Relaxed structures from a DFT study of an O vacancy holding one H in amorphous In-Ga-Zn oxide (In:Ga:Zn = 10:1:1)

They can include metastable forms and reference structures, such as a clean host or a free molecule. Learned potentials proposed many of the starting structures, and made any amorphous part.

A periodic cell (Ga6HIn60O104Zn6, charge +1), relaxed in r2SCAN:
177
Lattice="13.3499 0 0 0 13.3499 0 0 0 13.3499" pbc="T T T"
O 7.336 3.589 0.086
In 10.352 12.653 0.094
O 3.586 3.484 0.176
Zn 0.564 0.484 0.421
In 7.615 1.422 0.543
O 9.418 5.972 0.457
O 10.99 8.476 0.461
O 1.002 11.879 0.537
O 0.359 4.056 0.691
O 6.093 9.734 0.69
In 3.993 1.456 0.979
In 12.191 2.638 1.001
In 2.205 4.996 0.99
O 0.801 9.135 1.093
O 3.78 12.499 1.222
O 5.687 5.36 1.447
In 12.687 7.519 1.4
O 8.58 10.272 1.635
O 4.261 7.894 1.747
In 5.647 11.622 1.652
O 7.191 13.066 1.807
O 13.282 1.188 2.247
Ga 9.628 6.089 2.24
O 1.15 6.601 2.207
In 2.376 8.403 2.224
In 10.228 9.318 2.206
Zn 0.583 10.749 2.184
O 10.441 12.529 2.154
O 5.403 2.343 2.287
In 6.916 4.044 2.354
In 7.086 8.894 2.448
O 11.047 3.331 2.533
O 7.997 2.218 2.564
O 11.439 6.221 2.694
O 2.847 1.443 2.783
O 3.185 4.91 2.921
O 8.978 7.72 2.883
In 8.589 11.904 3.02
In 4.803 6.32 3.083
O 12.066 8.957 3.115
O 2.559 10.42 3.255
In 2.979 12.602 3.269
In 11.845 0.181 3.407
O 8.643 4.968 3.353
O 6.612 10.681 3.402
O 13.046 11.772 3.516
In 6.489 0.97 3.564
O 5.002 12.746 3.583
O 0.695 3.862 3.705
O 6.39 7.419 3.721
In 9.548 2.768 3.836
In 4.057 3.104 3.754
In 12.144 4.54 3.876
In 1.197 1.888 4.038
O 5.644 4.545 4.148
In 1.661 5.773 4.176
O 2.88 7.732 4.19
O 9.82 10.579 4.298
Zn 11.67 7.37 4.375
O 10.232 0.879 4.505
In 11.853 10.523 4.655
O 7.689 12.928 4.709
In 8.087 6.759 4.812
Ga 3.127 9.435 4.836
O 13.041 6.129 5.049
O 2.145 13.325 5.025
O 5.402 1.927 5.122
O 12.95 1.1 5.197
In 5.922 11.672 5.183
O 2.782 2.621 5.404
O 10.948 3.667 5.376
O 8.19 2.759 5.486
O 10.1 6.611 5.596
O 7.856 8.649 5.683
O 4.646 9.987 5.745
O 11.956 8.725 5.844
In 6.334 3.633 5.938
Zn 3.912 1.015 6.11
O 2.186 5.441 6.133
O 2.037 10.154 6.127
In 9.007 0.514 6.184
In 8.947 10.349 6.247
O 7.439 5.425 6.435
O 12.681 11.299 6.443
In 0.647 12.899 6.374
In 9.329 4.148 6.646
O 4.655 12.659 6.552
In 11.919 2.181 6.751
Ga 10.739 7.709 6.924
In 6.216 8.882 6.896
In 0.321 9.36 6.877
O 6.977 10.885 6.952
O 9.944 12.049 6.967
In 2.912 3.795 7.148
In 0.312 5.742 7.079
O 4.684 7.519 7.117
In 3.523 11.12 7.386
O 9.951 2.09 7.478
O 13.191 3.69 7.495
O 4.986 4.232 7.494
O 7.594 0.414 7.662
O 1.095 7.618 7.701
O 9.893 9.109 7.715
O 12.666 0.433 7.863
O 3.743 1.879 8.013
In 5.908 6.076 8.031
O 11.906 6.799 8.045
O 1.862 12.332 8.108
In 11.488 11.719 8.351
O 9.455 4.943 8.493
In 3.006 7.732 8.502
In 6.646 12.226 8.622
O 7.152 8.046 8.7
O 12.974 9.892 8.738
O 7.208 3.063 8.761
O 2.087 4.771 8.821
O 2.929 9.791 9.045
In 8.563 1.494 9.191
O 4.651 11.901 9.152
In 3.136 0.228 9.308
In 5.2 2.9 9.289
In 0.461 3.607 9.537
In 8.993 9.254 9.591
Ga 13.193 0.715 9.656
In 10.802 5.881 9.676
O 4.347 6.734 9.707
Ga 8.205 4.402 9.764
In 12.979 8.003 9.788
In 1.15 10.936 9.83
O 1.525 1.52 9.934
O 6.722 5.43 9.852
O 7.67 10.894 9.944
O 10.451 10.83 10.003
O 10.072 0.373 10.136
O 12.304 2.242 10.131
O 12.853 12.318 10.139
O 7.083 0.273 10.325
O 12.645 5.287 10.268
O 1.564 7.403 10.384
O 10.937 7.875 10.474
In 6.516 7.385 10.636
O 4.386 1.258 10.657
Zn 8.957 12.254 10.681
O 9.013 3.044 10.811
In 2.881 5.623 10.755
In 4.142 10.538 10.799
O 4.355 3.954 10.959
O 2.553 12.02 10.983
O 9.256 5.727 11.125
O 5.603 9.155 11.309
O 1.461 4.079 11.416
O 0.137 9.707 11.35
Ga 5.713 0.199 11.524
In 10.788 1.834 11.507
O 8.292 8.578 11.519
In 11.787 10.992 11.645
In 2.808 2.489 11.67
O 5.357 11.832 12.104
In 7.135 10.415 12.184
In 12.993 4.919 12.288
O 5.809 6.566 12.387
In 9.884 7.489 12.35
In 1.431 8.241 12.369
O 3.12 9.473 12.47
O 8.565 11.883 12.54
O 11.223 3.683 12.682
In 9.163 4.248 12.652
O 2.802 6.434 12.835
O 13.137 6.912 12.801
In 5.391 4.583 12.875
Zn 2.823 12.256 12.888
O 2.328 0.944 13.029
O 12.178 0.939 13.029
O 5.724 1.19 13.068
In 4.679 8.168 13.092
O 9.525 1.265 13.19
H 0.582 11.291 13.24

A periodic cell (Ga6HIn60O104Zn6, charge +1), relaxed in HSE06:
177
Lattice="13.3499 0 0 0 13.3499 0 0 0 13.3499" pbc="T T T"
O 7.345 3.583 0.072
In 10.345 12.641 0.112
O 3.598 3.487 0.161
Zn 0.565 0.494 0.438
O 9.402 5.966 0.452
O 10.97 8.434 0.47
O 1.014 11.888 0.547
In 7.617 1.425 0.556
O 0.381 4.032 0.671
O 6.099 9.741 0.705
In 4.006 1.47 0.973
In 12.203 2.648 1.028
In 2.204 4.995 0.978
O 0.796 9.124 1.111
O 3.807 12.512 1.226
O 5.707 5.343 1.418
In 12.683 7.508 1.401
O 4.215 7.862 1.722
O 8.59 10.274 1.694
In 5.661 11.632 1.669
O 7.202 13.065 1.82
Ga 9.629 6.085 2.234
O 1.141 6.586 2.205
In 2.353 8.389 2.238
In 10.225 9.289 2.202
Zn 0.604 10.761 2.202
O 10.416 12.576 2.166
O 13.28 1.186 2.27
O 5.411 2.341 2.284
In 6.928 4.039 2.336
In 7.093 8.913 2.472
O 7.999 2.223 2.572
O 11.065 3.294 2.576
O 11.44 6.196 2.687
O 2.856 1.463 2.774
O 3.187 4.919 2.905
O 8.973 7.711 2.877
In 4.823 6.306 3.028
In 8.6 11.912 3.045
O 12.036 8.94 3.125
O 2.552 10.454 3.244
O 8.637 4.965 3.335
In 3.003 12.629 3.267
In 11.837 0.189 3.421
O 6.59 10.687 3.409
O 12.98 11.755 3.508
In 6.494 0.973 3.563
O 5.013 12.76 3.589
In 4.056 3.105 3.737
O 0.683 3.852 3.719
O 6.399 7.403 3.684
In 9.543 2.762 3.855
In 12.137 4.532 3.901
In 1.2 1.884 4.043
O 5.637 4.55 4.109
In 1.653 5.763 4.163
O 2.818 7.776 4.198
O 9.813 10.592 4.336
Zn 11.672 7.363 4.378
O 10.231 0.883 4.533
In 11.838 10.511 4.671
O 7.683 12.934 4.716
In 8.098 6.776 4.81
Ga 3.102 9.473 4.83
O 2.078 13.326 4.968
O 5.423 1.957 5.102
O 13.041 6.114 5.053
O 12.944 1.118 5.208
In 5.915 11.676 5.186
O 2.809 2.616 5.403
O 10.922 3.679 5.392
O 8.179 2.773 5.493
O 10.109 6.681 5.577
O 7.819 8.657 5.673
O 4.627 9.996 5.751
In 6.334 3.675 5.889
O 11.991 8.735 5.859
Zn 3.963 1.055 6.126
O 2.179 5.401 6.103
O 2.025 10.207 6.12
In 9.014 0.484 6.203
In 8.931 10.332 6.261
O 7.449 5.436 6.419
In 0.639 12.901 6.367
O 12.68 11.304 6.45
O 4.619 12.663 6.511
In 11.915 2.186 6.75
In 9.313 4.094 6.683
Ga 10.773 7.72 6.93
In 6.2 8.893 6.896
In 0.349 9.359 6.877
O 6.963 10.89 6.95
O 9.937 12.024 6.983
In 2.944 3.805 7.138
In 0.337 5.741 7.077
O 4.697 7.52 7.134
In 3.514 11.141 7.38
O 9.952 2.07 7.478
O 13.136 3.716 7.514
O 5.015 4.24 7.478
O 1.159 7.614 7.621
O 7.619 0.398 7.69
O 9.866 9.083 7.717
O 12.669 0.439 7.856
O 3.77 1.899 8.025
In 5.93 6.085 8.017
O 11.934 6.822 8.067
O 1.871 12.356 8.106
In 11.5 11.714 8.335
O 9.458 4.943 8.494
In 3.012 7.747 8.498
In 6.664 12.215 8.639
O 7.121 8.062 8.698
O 13.012 9.886 8.733
O 7.21 3.055 8.827
O 2.069 4.743 8.798
O 2.938 9.803 9.038
O 4.659 11.909 9.13
In 8.562 1.487 9.221
In 3.149 0.239 9.304
In 5.202 2.917 9.29
In 0.443 3.598 9.532
Ga 13.211 0.708 9.641
In 8.996 9.258 9.594
In 10.813 5.875 9.669
O 4.31 6.727 9.705
Ga 8.217 4.412 9.783
O 6.742 5.46 9.831
In 12.943 8.053 9.819
In 1.162 10.938 9.834
O 1.539 1.51 9.923
O 7.687 10.888 9.938
O 10.479 10.82 9.982
O 12.867 12.312 10.114
O 10.065 0.382 10.164
O 12.326 2.212 10.163
O 7.093 0.251 10.338
O 12.607 5.22 10.295
O 1.508 7.4 10.363
O 10.932 7.855 10.486
In 6.491 7.397 10.624
O 4.389 1.261 10.659
In 2.854 5.615 10.735
Zn 8.967 12.247 10.698
O 9.041 3.051 10.818
In 4.144 10.543 10.788
O 4.356 3.957 10.948
O 2.565 12.011 10.98
O 9.272 5.713 11.122
O 5.603 9.168 11.31
O 1.462 4.065 11.393
O 0.128 9.724 11.354
Ga 5.714 0.2 11.523
In 10.802 1.827 11.531
O 8.287 8.561 11.5
In 11.794 11.037 11.627
In 2.812 2.493 11.664
O 5.361 11.826 12.075
In 7.126 10.411 12.175
In 12.997 4.903 12.293
In 9.864 7.476 12.347
O 5.768 6.579 12.366
In 1.423 8.217 12.358
O 3.114 9.43 12.431
O 8.604 11.797 12.543
O 11.219 3.674 12.718
In 9.173 4.244 12.651
O 2.759 6.401 12.806
O 13.141 6.893 12.815
In 5.388 4.592 12.857
Zn 2.827 12.284 12.892
O 2.34 0.959 13.031
O 12.177 0.962 13.063
O 5.738 1.168 13.078
In 4.682 8.19 13.093
O 9.498 1.22 13.167
H 0.591 11.301 13.259

A periodic cell (Ga6HIn60O104Zn6, charge +1), relaxed in r2SCAN:
177
Lattice="13.3499 0 0 0 13.3499 0 0 0 13.3499" pbc="T T T"
O 3.639 3.428 0.065
O 7.428 3.597 0.122
In 10.302 12.436 0.067
O 11.056 8.631 0.209
In 7.68 1.378 0.535
O 9.609 5.949 0.459
O 0.649 4.11 0.575
O 6.111 9.693 0.649
Zn 0.525 0.588 0.697
In 3.973 1.409 0.91
In 2.46 5.085 0.91
O 0.87 9.195 0.935
O 3.875 12.555 1.094
In 12.786 7.598 1.256
O 5.453 5.228 1.401
O 1.22 12.21 1.414
O 8.638 10.229 1.514
In 12.406 3.454 1.619
In 5.613 11.565 1.637
O 4.24 7.796 1.676
O 7.179 13.021 1.783
O 1.24 6.696 2.117
O 10.427 12.468 2.136
O 12.968 1.51 2.167
In 2.427 8.545 2.163
In 10.28 9.287 2.164
Zn 0.19 10.734 2.153
O 5.334 2.25 2.274
In 6.811 4.016 2.291
Ga 9.742 5.978 2.267
In 7.138 8.81 2.353
O 7.942 2.211 2.573
O 10.729 4.012 2.634
O 2.653 1.466 2.734
O 11.537 6.515 2.696
O 9.015 7.681 2.739
O 12.255 9.216 2.814
O 3.074 4.793 2.924
In 8.558 11.816 2.953
In 4.728 6.306 3.11
In 2.778 12.525 3.084
In 11.79 0.227 3.326
O 8.484 5.013 3.345
O 2.779 10.315 3.305
O 6.658 10.601 3.345
In 6.433 0.88 3.528
O 0.147 4.023 3.581
O 6.419 7.338 3.625
O 4.908 12.653 3.555
In 3.982 3.002 3.721
O 12.9 11.857 3.716
In 1.065 2.152 3.944
In 9.447 2.864 3.857
O 5.549 4.484 4.105
In 1.589 5.807 4.06
O 3.009 7.617 4.128
Zn 12.047 7.808 4.185
O 9.773 10.435 4.199
In 11.756 5.048 4.373
O 10.249 0.993 4.461
O 7.697 12.862 4.668
In 8.11 6.641 4.754
Ga 3.252 9.312 4.835
In 11.615 10.954 5.035
O 13.002 1.145 5.075
O 5.306 1.835 5.085
O 13.169 6.438 5.111
In 5.913 11.574 5.112
O 2.405 13.05 5.134
O 2.65 2.53 5.35
O 10.289 6.643 5.352
O 8.079 2.566 5.489
O 10.731 3.681 5.505
O 7.876 8.449 5.7
In 6.259 3.563 5.845
O 11.972 8.931 5.773
O 4.728 9.905 5.777
Zn 3.895 0.795 6.04
O 2.188 5.24 5.96
In 9.06 0.41 6.104
O 2.178 9.977 6.164
In 8.909 10.193 6.152
In 0.758 13.012 6.345
O 7.432 5.307 6.407
In 11.928 2.231 6.641
O 12.9 11.354 6.646
O 10.24 11.832 6.64
O 4.914 12.564 6.704
Ga 10.849 7.689 6.769
In 0.4 9.334 6.842
In 9.071 3.797 6.904
In 6.227 8.775 6.877
O 7.04 10.774 6.892
In 2.975 3.662 7.103
In 0.505 5.739 7.11
O 4.721 7.389 7.113
O 13.096 3.787 7.444
In 3.529 11.091 7.405
O 10.006 1.903 7.473
O 5.035 4.055 7.513
O 9.948 9.047 7.642
O 12.902 0.723 7.724
O 1.209 7.607 7.705
O 7.934 0.104 7.755
O 3.806 1.731 7.971
In 5.914 5.91 8.029
O 11.982 6.828 7.959
O 1.891 12.283 8.124
In 11.545 11.391 8.405
O 9.543 4.91 8.512
In 6.493 12.225 8.472
O 7.464 3.079 8.615
In 3.108 7.771 8.552
O 2.084 4.728 8.686
O 7.184 8.067 8.693
O 13.013 9.758 8.731
O 2.931 9.788 9.111
In 8.622 1.408 9.237
O 4.578 11.89 9.234
In 3.059 0.196 9.328
In 5.387 2.58 9.286
In 0.445 3.555 9.445
Ga 13.143 0.728 9.547
In 8.86 9.254 9.455
In 10.875 5.932 9.596
O 4.463 6.666 9.681
Ga 8.337 4.383 9.84
O 6.847 5.405 9.826
In 13.111 7.875 9.755
O 7.656 11.008 9.85
O 1.472 1.539 9.883
In 1.087 10.92 9.885
O 6.604 0.77 9.995
O 12.805 12.325 9.959
O 10.448 10.627 10.056
O 12.279 2.228 10.196
O 12.704 5.281 10.203
O 10.065 0.339 10.257
O 1.71 7.299 10.34
O 11.082 7.832 10.536
In 2.988 5.5 10.636
In 6.518 7.348 10.595
Zn 9.14 12.075 10.607
O 4.148 1.146 10.799
O 4.486 3.844 10.842
O 9.057 2.986 10.913
In 4.104 10.569 10.91
O 9.383 5.638 11.132
O 2.42 11.933 11.162
O 1.505 4.066 11.284
O 5.607 9.125 11.262
O 0.166 9.515 11.301
O 8.319 8.571 11.437
Ga 5.638 0.228 11.497
In 10.848 1.778 11.639
In 2.725 2.438 11.671
In 11.636 10.231 11.963
O 5.49 11.835 12.02
H 12.608 13.103 12.027
In 7.129 10.398 12.129
In 13.073 4.856 12.21
In 9.857 7.421 12.291
In 1.556 8.174 12.318
O 6.001 6.506 12.404
O 8.514 11.919 12.44
O 3.204 9.412 12.526
O 12.288 0.338 12.736
In 9.304 4.2 12.726
O 2.991 6.392 12.693
O 13.239 6.85 12.729
In 5.463 4.501 12.757
O 11.393 3.59 12.904
O 5.801 1.248 13.013
O 2.18 0.973 13.087
In 4.757 8.063 13.057
Zn 2.454 12.225 13.094
O 9.637 1.15 13.282

A periodic cell (Ga6HIn60O104Zn6, charge +1), relaxed in HSE06:
177
Lattice="13.3499 0 0 0 13.3499 0 0 0 13.3499" pbc="T T T"
O 3.647 3.435 0.062
O 7.45 3.593 0.115
In 10.284 12.443 0.092
O 11.042 8.629 0.192
O 9.58 5.957 0.438
In 7.678 1.394 0.551
O 0.645 4.09 0.565
Zn 0.537 0.527 0.679
O 6.115 9.71 0.668
In 3.995 1.418 0.908
In 2.435 5.073 0.91
O 0.858 9.171 0.985
O 3.916 12.559 1.091
In 12.777 7.57 1.302
O 5.525 5.233 1.388
O 1.259 12.182 1.423
In 12.45 3.328 1.586
O 8.637 10.279 1.562
O 4.206 7.777 1.653
In 5.637 11.579 1.667
O 7.185 13.037 1.805
O 1.232 6.669 2.141
In 10.291 9.336 2.123
O 10.402 12.509 2.148
O 13.005 1.417 2.174
Ga 9.706 6.056 2.239
In 2.414 8.515 2.197
Zn 0.209 10.708 2.179
O 5.361 2.263 2.257
In 6.862 4.028 2.291
In 7.159 8.855 2.373
O 7.951 2.222 2.586
O 2.706 1.494 2.715
O 10.811 3.818 2.655
O 11.512 6.404 2.669
O 9.034 7.744 2.721
O 12.199 9.112 2.841
O 3.119 4.833 2.904
In 8.565 11.851 2.997
In 4.768 6.311 3.063
In 2.794 12.524 3.051
O 8.545 5.042 3.323
O 2.778 10.317 3.298
In 11.787 0.212 3.352
O 6.647 10.623 3.366
In 6.428 0.892 3.525
O 0.258 3.927 3.554
O 6.457 7.336 3.58
O 4.899 12.664 3.565
In 4.01 3.032 3.687
O 12.831 11.799 3.704
In 9.467 2.82 3.874
In 1.134 2.037 3.994
O 5.584 4.5 4.077
In 1.606 5.785 4.064
O 3.005 7.638 4.136
Zn 11.864 7.709 4.239
O 9.757 10.467 4.243
In 11.851 4.9 4.255
O 10.23 0.947 4.484
O 7.675 12.883 4.686
In 8.125 6.669 4.764
Ga 3.242 9.333 4.837
O 2.265 13.216 5.016
O 12.963 1.151 5.081
O 5.33 1.868 5.059
O 13.124 6.346 5.074
In 11.602 10.92 5.075
In 5.892 11.594 5.125
O 2.716 2.576 5.348
O 10.27 6.772 5.354
O 8.095 2.608 5.495
O 10.751 3.705 5.505
O 7.829 8.477 5.701
In 6.276 3.592 5.819
O 12.009 8.925 5.803
O 4.715 9.913 5.793
Zn 3.885 0.843 5.996
O 2.17 5.247 5.967
In 9.064 0.396 6.13
O 2.161 10.053 6.136
In 8.88 10.198 6.17
O 7.447 5.328 6.392
In 0.739 13.007 6.359
In 11.932 2.253 6.658
O 12.884 11.363 6.667
O 10.226 11.812 6.691
O 4.825 12.583 6.653
Ga 10.858 7.725 6.813
In 0.427 9.345 6.845
In 9.095 3.816 6.891
In 6.209 8.801 6.896
O 7.014 10.806 6.896
In 2.998 3.699 7.103
In 0.474 5.744 7.082
O 4.727 7.406 7.146
In 3.526 11.091 7.417
O 10.005 1.913 7.463
O 13.072 3.815 7.473
O 5.054 4.08 7.477
O 1.237 7.601 7.636
O 12.965 0.787 7.719
O 9.926 9.071 7.665
O 7.899 0.141 7.751
O 3.829 1.771 7.983
In 5.907 5.918 8.014
O 11.988 6.843 7.986
O 1.907 12.306 8.113
In 11.535 11.342 8.424
O 9.547 4.911 8.505
In 6.506 12.235 8.494
O 7.447 3.095 8.646
In 3.083 7.759 8.562
O 2.092 4.703 8.697
O 7.157 8.133 8.709
O 13.044 9.753 8.734
O 2.925 9.783 9.1
In 8.602 1.427 9.236
O 4.585 11.887 9.203
In 3.077 0.226 9.291
In 5.39 2.593 9.29
In 0.45 3.544 9.45
Ga 13.165 0.723 9.54
In 8.836 9.274 9.471
In 10.892 5.892 9.602
O 4.425 6.659 9.684
Ga 8.336 4.401 9.834
O 6.874 5.466 9.782
In 13.077 7.901 9.774
O 7.667 11.029 9.847
O 1.488 1.531 9.89
In 1.085 10.921 9.905
O 12.811 12.32 9.919
O 6.588 0.778 9.991
O 10.459 10.603 10.084
O 12.295 2.203 10.206
O 12.684 5.219 10.233
O 10.028 0.354 10.251
O 1.655 7.293 10.327
O 11.087 7.78 10.534
In 2.977 5.485 10.642
In 6.49 7.366 10.585
Zn 9.159 12.068 10.627
O 4.135 1.139 10.799
O 4.515 3.846 10.847
O 9.066 3 10.901
In 4.101 10.565 10.889
O 9.388 5.628 11.128
O 2.427 11.903 11.162
O 1.511 4.048 11.287
O 5.605 9.14 11.275
O 0.143 9.524 11.322
O 8.309 8.562 11.431
Ga 5.63 0.235 11.492
In 10.839 1.77 11.622
In 2.727 2.427 11.677
In 11.642 10.262 12.022
O 5.486 11.834 11.973
H 12.58 13.1 12.02
In 7.112 10.404 12.131
In 13.075 4.847 12.223
In 9.853 7.419 12.269
In 1.53 8.147 12.32
O 5.934 6.513 12.369
O 8.533 11.86 12.449
O 3.183 9.37 12.479
O 12.287 0.341 12.729
In 9.319 4.197 12.716
O 2.937 6.367 12.687
In 5.464 4.505 12.765
O 13.231 6.833 12.777
O 11.391 3.567 12.902
O 5.816 1.229 13.016
O 2.207 0.965 13.093
In 4.743 8.08 13.056
Zn 2.498 12.224 13.092
O 9.609 1.127 13.248

A periodic cell (Ga6HIn60O104Zn6, charge +1), relaxed in r2SCAN:
177
Lattice="13.3499 0 0 0 13.3499 0 0 0 13.3499" pbc="T T T"
O 7.401 3.665 0.107
O 11.075 8.751 0.085
O 12.265 0.932 0.203
O 3.554 3.46 0.157
In 10.624 13.04 0.282
O 9.593 5.956 0.405
In 7.589 1.528 0.562
O 6.139 9.716 0.616
O 0.398 4.143 0.687
Zn 0.669 0.54 0.971
In 3.992 1.432 0.976
In 2.271 5.029 1.01
In 12.244 2.806 1.138
O 0.861 9.203 1.065
O 3.937 12.562 1.106
O 5.568 5.291 1.423
In 12.781 7.601 1.38
O 8.584 10.436 1.405
O 1.338 12.146 1.495
In 5.67 11.604 1.644
O 4.318 7.92 1.745
O 7.222 13.092 1.751
In 10.308 9.549 1.936
Ga 9.689 6.167 2.205
O 1.257 6.695 2.195
In 2.458 8.541 2.231
O 10.56 12.45 2.237
O 5.428 2.316 2.26
In 7.193 8.896 2.343
Zn 0.286 10.698 2.277
In 6.911 4.103 2.359
O 10.975 3.596 2.524
O 9.095 7.888 2.542
O 13.245 1.463 2.564
O 8.004 2.266 2.569
O 11.5 6.361 2.644
O 2.807 1.476 2.805
O 3.183 4.869 2.941
O 12.117 9.137 2.874
In 8.6 11.918 2.964
In 4.781 6.339 3.09
In 2.84 12.543 3.134
O 8.648 5.073 3.304
O 6.67 10.657 3.345
O 2.715 10.325 3.415
In 11.913 0.233 3.548
In 6.472 0.939 3.542
O 6.541 7.301 3.496
O 4.944 12.695 3.581
In 4.063 3.065 3.731
In 9.564 2.839 3.834
O 0.619 3.985 3.812
O 12.952 11.788 3.768
In 12.077 4.709 3.991
O 5.65 4.523 4.148
In 1.201 2.017 4.177
In 1.698 5.826 4.165
O 3.086 7.627 4.165
Zn 11.697 7.625 4.225
O 9.717 10.468 4.167
O 10.191 0.909 4.411
O 7.691 12.893 4.682
In 8.061 6.681 4.802
Ga 3.265 9.309 4.906
O 13.066 6.351 5.004
In 11.608 10.809 4.965
O 5.374 1.846 5.113
O 2.268 13.259 5.104
In 5.921 11.646 5.157
O 10.126 6.782 5.347
O 12.98 1.168 5.362
O 2.815 2.619 5.426
O 8.15 2.693 5.429
O 10.912 3.716 5.439
O 7.718 8.573 5.602
O 11.94 8.851 5.79
O 4.739 9.982 5.793
In 6.304 3.552 5.924
In 9.103 0.415 6.112
Zn 3.896 0.887 6.105
O 2.211 5.455 6.137
In 8.857 10.242 6.12
O 2.225 9.82 6.324
O 7.418 5.37 6.424
In 0.706 12.983 6.445
O 12.919 11.261 6.565
O 10.241 11.846 6.584
In 9.236 3.973 6.709
O 4.84 12.603 6.725
Ga 10.738 7.714 6.798
In 6.185 8.847 6.923
In 0.355 9.276 6.867
In 11.965 2.223 7.023
In 0.297 5.757 6.969
O 7.036 10.834 7.027
O 4.66 7.463 7.108
In 2.865 3.748 7.161
O 9.923 1.997 7.427
O 0.067 3.707 7.366
O 4.956 4.065 7.485
In 3.538 11.087 7.477
O 9.762 9.014 7.603
O 7.829 0.155 7.67
O 1.077 7.522 7.819
O 12.629 0.381 7.927
O 11.856 6.776 7.926
In 5.769 5.916 7.971
O 3.706 1.745 8.054
O 1.886 12.276 8.135
In 11.644 11.596 8.302
O 9.552 4.925 8.454
O 7.281 3.116 8.559
In 3.033 7.747 8.553
In 6.468 12.3 8.561
O 7.093 8.263 8.758
O 13.008 9.705 8.758
O 2.209 4.683 8.888
In 8.471 1.476 9.13
O 2.921 9.773 9.165
In 5.26 2.624 9.309
O 4.571 11.891 9.293
In 2.934 0.222 9.399
In 8.762 9.382 9.42
In 0.486 3.625 9.485
O 12.074 2.491 9.561
In 10.833 5.966 9.624
Ga 8.243 4.413 9.665
O 6.829 5.506 9.701
O 4.431 6.67 9.664
In 13.187 7.78 9.733
Ga 12.954 0.708 9.804
O 10.442 10.632 9.782
In 1.074 10.877 9.914
O 6.51 0.787 9.979
O 1.319 1.532 9.998
O 12.793 12.177 10.03
O 9.94 0.426 10.091
O 12.738 5.467 10.208
O 7.727 11.185 10.17
O 1.772 7.318 10.434
In 6.42 7.357 10.555
O 11.12 7.919 10.594
In 2.998 5.517 10.746
Zn 9.433 12.088 10.699
O 4.056 1.162 10.848
O 8.958 3.076 10.775
O 4.471 3.861 10.94
In 4.063 10.575 10.952
O 9.314 5.745 11.071
O 2.423 11.939 11.191
In 10.804 1.953 11.273
O 5.53 9.118 11.266
O 0.189 9.498 11.34
H 12.322 0.809 11.377
O 1.428 4.083 11.404
O 8.313 8.659 11.444
Ga 5.571 0.27 11.505
In 11.538 9.971 11.557
In 2.642 2.441 11.768
In 7.063 10.323 12.101
O 5.575 11.87 12.072
In 13.018 4.958 12.258
In 9.807 7.459 12.306
O 5.934 6.51 12.366
In 1.537 8.193 12.401
O 10.337 11.486 12.36
O 11.294 3.639 12.599
In 9.215 4.246 12.61
O 3.185 9.435 12.607
In 5.4 4.509 12.843
O 2.946 6.382 12.823
O 13.225 6.912 12.835
O 5.747 1.314 12.997
O 9.439 1.282 13.014
In 4.72 8.044 13.095
Zn 2.485 12.223 13.133
O 2.206 0.957 13.183
